Relaxed structures from a DFT study of gaseous RuCp; name: (cyclopentadienyl)ruthenium

They can include metastable forms and fragments. An ion may have rearranged or come apart. Learned potentials proposed many of the starting structures.

The neutral form of RuCp (5 C, 5 H and 1 Ru atoms, doublet), relaxed in ωB97X-D3(BJ):
11
pbc="F F F"
Ru -0.275 -1.55 0.323
C -1.175 0.413 0.078
C -0.218 0.412 1.127
C 1.08 0.073 0.57
C 0.924 -0.152 -0.821
C -0.485 -0.031 -1.104
H -2.22 0.673 0.152
H -0.404 0.671 2.159
H 2.007 0.04 1.123
H 1.702 -0.384 -1.531
H -0.937 -0.164 -2.077

The cation of RuCp (5 C, 5 H and 1 Ru atoms, charge +1, singlet), relaxed in ωB97X-D3(BJ):
11
pbc="F F F"
Ru -0.224 -1.485 0.311
C -0.63 0.049 -1.054
C -1.139 0.395 0.237
C -0.04 0.421 1.153
C 1.148 0.091 0.428
C 0.784 -0.14 -0.936
H -1.215 -0.083 -1.953
H -2.176 0.572 0.484
H -0.102 0.621 2.214
H 2.141 -0.003 0.845
H 1.453 -0.438 -1.73

The anion of RuCp (5 C, 5 H and 1 Ru atoms, charge -1, quintet), relaxed in ωB97X-D3(BJ):
11
pbc="F F F"
Ru -0.252 -1.863 0.296
C -1.151 0.423 0.075
C -0.196 0.486 1.115
C 1.066 0.124 0.581
C 0.893 -0.157 -0.805
C -0.486 0.026 -1.115
H -2.209 0.624 0.174
H -0.401 0.729 2.149
H 1.999 0.091 1.126
H 1.677 -0.403 -1.507
H -0.94 -0.08 -2.09
